Relaxed point defects in InAlP2 (P-4m2)

Each is one defect in a periodic cell, named by the atoms that it adds and removes. Nearby atoms may have rearranged, and its site needn't be the most stable one. Unless it was free, the lattice is the bulk crystal's, which may come from another functional.

V in place of one In atom (Al12In11P24V, charge +2), relaxed in HSE06:
48
Lattice="-4.0164 -8.0328 -5.6932 4.0164 -8.0328 5.6932 -8.0328 4.0164 5.6932" pbc="T T T"
Al -6.082 -6.068 -2.855
P -2.026 -12.007 -1.557
P -2.057 -4.071 -1.575
P -6.072 -4.046 -1.578
P -6.019 -8.043 -1.548
P -2.021 -8.046 -1.531
In -4.028 -12.019 0.005
In -4.029 -8.045 0.032
In -8.05 -4.027 0.035
In -4.059 -4.041 -0.007
P -0.023 -14.236 1.409
P 0.001 -1.838 1.398
P -8.013 -6.04 1.539
P -8.028 -1.999 1.528
P -4.029 -2.027 1.526
P -4.037 -10.054 1.598
P 0.022 -10.062 1.577
P -4 -6.027 1.552
P 0.039 -6.005 1.565
Al -10.004 -5.983 2.821
Al -6.002 -6.012 2.845
Al -1.985 -6.009 2.839
Al -10.021 -2.068 2.819
Al -6.028 -2.023 2.84
Al -2.039 -1.973 2.818
Al -6.06 -9.995 2.865
Al -2.006 -10.047 2.857
P -1.939 -8.024 4.132
P -6.029 -4.015 4.143
P -1.974 -3.984 4.101
P -6.022 -0.019 4.144
P -5.99 -8.012 4.157
P -6.245 -12.045 4.272
P 2.208 -8.034 4.262
In -8.017 -8.018 5.642
In -3.996 -4.002 5.649
In -8.05 -0.019 5.63
In -3.963 -8.024 5.683
V 4.005 -8.033 5.694
In -8.021 -4.02 5.699
In -4.015 -0.008 5.688
In 0.012 -8.019 5.754
P -4.015 -6.003 7.216
P -4.002 -2.019 7.23
P -0.051 -5.984 7.262
Al -5.982 -6.079 8.543
Al -5.971 -1.956 8.543
Al -2.069 -6.06 8.556

V in place of one In atom (Al12In11P24V, charge +1, atomic moments summing to 1 μB), relaxed in HSE06:
48
Lattice="-4.0164 -8.0328 -5.6932 4.0164 -8.0328 5.6932 -8.0328 4.0164 5.6932" pbc="T T T"
Al -6.058 -6.051 -2.855
P -2.011 -12.026 -1.555
P -6.077 -4.036 -1.562
P -2.043 -4.048 -1.56
P -6.028 -8.039 -1.547
P -2.011 -8.039 -1.533
In -4.015 -12.031 0.002
In -4.026 -8.041 0.016
In -8.089 -4.023 0.014
In -4.055 -4.028 -0.004
V -0.007 0.001 0.001
P -0.016 -14.214 1.474
P -8.028 -6.03 1.543
P -8.036 -2.004 1.534
P -4.023 -2.015 1.535
P -0.002 -1.854 1.467
P 0.018 -10.071 1.562
P -4.027 -10.048 1.577
P -4.005 -6.026 1.55
P 0.03 -5.997 1.554
Al -10.027 -5.998 2.833
Al -6.013 -6.017 2.844
Al -1.987 -6.013 2.84
Al -10.037 -2.044 2.832
Al -6.031 -2.015 2.84
Al -2.022 -1.987 2.829
Al -6.048 -10.023 2.858
Al -2.003 -10.05 2.851
P -6.001 -8.024 4.146
P -1.939 -8.03 4.134
P -6.029 -4.015 4.142
P -1.985 -3.998 4.121
P -6.033 -0.006 4.138
P -6.211 -12.047 4.202
P 2.186 -8.038 4.2
In -8.016 -8.06 5.667
In -3.972 -8.035 5.675
In 0.052 -8.024 5.721
In -8.024 -4.019 5.703
In -4.004 -4.007 5.667
In -8.047 0.026 5.661
In -4.024 0.001 5.687
P -4.015 -6.022 7.213
P -0.029 -6.002 7.248
P -4.006 -2.006 7.226
Al -5.993 -6.057 8.541
Al -2.049 -6.038 8.545
Al -5.984 -1.983 8.544

V in place of one In atom (Al12In11P24V, atomic moments summing to 1.8 μB), relaxed in HSE06:
48
Lattice="-4.0164 -8.0328 -5.6932 4.0164 -8.0328 5.6932 -8.0328 4.0164 5.6932" pbc="T T T"
Al -6.028 -6.034 -2.864
Al -2.022 -6.039 -2.866
P -2.004 -12.039 -1.556
P -6.027 -8.034 -1.556
P -2.011 -8.037 -1.552
P -6.047 -4.029 -1.554
P -2.016 -4.031 -1.558
In -4.008 -12.046 0
In -4.021 -8.037 0.003
In -0.001 -8.035 0.004
In -8.077 -4.017 -0.013
In -4.027 -4.016 -0.008
In -0.005 -3.984 -0.004
V -0.006 0 0.004
P -0.011 -14.157 1.485
P -8.032 -6.023 1.54
P -4.01 -6.023 1.545
P 0.021 -6.009 1.546
P -8.035 -2.012 1.543
P -4.019 -2.007 1.54
P -0.002 -1.908 1.483
P 0.01 -10.056 1.551
P -4.022 -10.044 1.561
Al -2.003 -10.047 2.848
Al -10.048 -6.016 2.827
Al -6.022 -6.025 2.842
Al -1.993 -6.023 2.839
Al -6.027 -2.01 2.842
Al -2.001 -1.999 2.827
Al -6.035 -10.049 2.865
P -6.017 -8.03 4.143
P -1.981 -8.032 4.141
P -6.028 -4.018 4.141
P -1.993 -4.009 4.129
P -6.031 -0.001 4.138
P -6.142 -12.051 4.198
P 2.118 -8.034 4.193
In -8.025 -8.064 5.692
In -3.999 -8.036 5.688
In 0.043 -8.029 5.688
In -4.007 -4.011 5.68
In -4.02 -0.001 5.688
P -4.018 -6.022 7.228
P -0.016 -6.02 7.244
P -4.01 -2.007 7.237
Al -2.029 -6.016 8.549
Al -6.011 -6.026 8.55
Al -6.003 -2.011 8.553

V in place of one In atom (Al12In11P24V, charge -1, atomic moments summing to 2.4 μB), relaxed in HSE06:
48
Lattice="-4.0164 -8.0328 -5.6932 4.0164 -8.0328 5.6932 -8.0328 4.0164 5.6932" pbc="T T T"
Al -2.025 -10.044 -2.838
Al -5.994 -6.022 -2.849
Al -2.02 -6.017 -2.832
P -1.986 -12.068 -1.552
P -6.032 -8.029 -1.54
P -2.003 -8.033 -1.537
P -6.051 -4.017 -1.533
P -1.995 -4.001 -1.54
In -3.991 -12.065 -0.001
In 0.008 -12.137 0.03
In -4.017 -8.034 0.006
In -0.001 -8.034 0.014
In -8.127 -4.01 -0.042
In -4.018 -4 -0.005
In -0.002 -3.924 0.036
P 0 -10.073 1.526
P -4.011 -10.049 1.548
P -8.047 -6.008 1.541
P -4.017 -6.016 1.55
P 0.003 -5.995 1.527
P -8.043 -2.015 1.543
P 0.016 -1.892 1.546
P 0.021 -14.157 1.559
P -4.006 -1.993 1.551
Al -6.032 -10.077 2.848
Al -1.996 -10.053 2.844
Al -6.037 -6.031 2.841
Al -1.995 -6.028 2.842
Al -6.03 -1.998 2.835
Al -1.975 -2.001 2.842
P -6.032 -8.047 4.132
P -1.984 -8.04 4.141
P 2.096 -8.042 4.11
P -6.033 -4.015 4.134
P -1.994 -4.02 4.14
P -6.044 0.012 4.135
P -6.153 -12.058 4.151
In -4.01 -8.045 5.675
In 0.081 -8.035 5.651
V 3.974 -8.019 5.696
In -4.013 -4.018 5.678
In -4.034 0.011 5.688
P -4.016 -6.033 7.216
P 0.017 -6.043 7.237
P -4.018 -2.007 7.221
Al -6.022 -6.018 8.527
Al -2.008 -6.001 8.529
Al -6.022 -2.029 8.531

V in place of one In atom (Al12In11P24V, charge -2, atomic moments summing to 2.8 μB), relaxed in HSE06:
48
Lattice="-4.0164 -8.0328 -5.6932 4.0164 -8.0328 5.6932 -8.0328 4.0164 5.6932" pbc="T T T"
Al -2.05 -10.043 -2.861
Al -5.973 -6.022 -2.87
Al -2.037 -6.012 -2.858
P -1.983 -12.068 -1.559
P -1.999 -8.029 -1.553
P -6.027 -8.028 -1.545
P -6.033 -4.016 -1.538
P -1.983 -3.997 -1.546
In -0.002 -12.155 0.047
In -4.007 -8.032 -0.008
In -0.011 -8.03 0.015
In -8.117 -4.003 -0.048
In -4.006 -3.997 -0.014
In -0.007 -3.913 0.055
P 0.02 -14.182 1.541
P -0.004 -10.068 1.522
P -4.003 -10.045 1.536
P -8.053 -6.006 1.538
P -4.02 -6.016 1.546
P 0.001 -5.999 1.538
P -8.043 -2.012 1.544
P -0.006 -1.877 1.542
P -4.013 -1.998 1.556
Al -6.025 -10.079 2.847
Al -1.997 -10.05 2.847
Al -6.044 -6.032 2.837
Al -2.003 -6.041 2.85
Al -6.033 -1.992 2.84
Al -1.971 -2.004 2.83
Al 1.998 -10.013 2.855
Al 2.006 -6.07 2.865
P -6.108 -12.046 4.135
P -6.047 -8.045 4.133
P 2.088 -8.048 4.144
P -6.036 -4.016 4.136
P -2.004 -4.029 4.142
P -6.045 0.019 4.144
P -1.998 -8.044 4.158
In -4.026 -8.037 5.681
In 0.093 -8.038 5.659
In -4.014 -4.022 5.687
In 0.027 -4.037 5.686
In -4.026 0.006 5.69
P -4.024 -6.028 7.231
P 0.019 -6.043 7.239
P -4.023 -2.012 7.231
Al -2.002 -5.988 8.534
V -4.017 -4.015 11.368
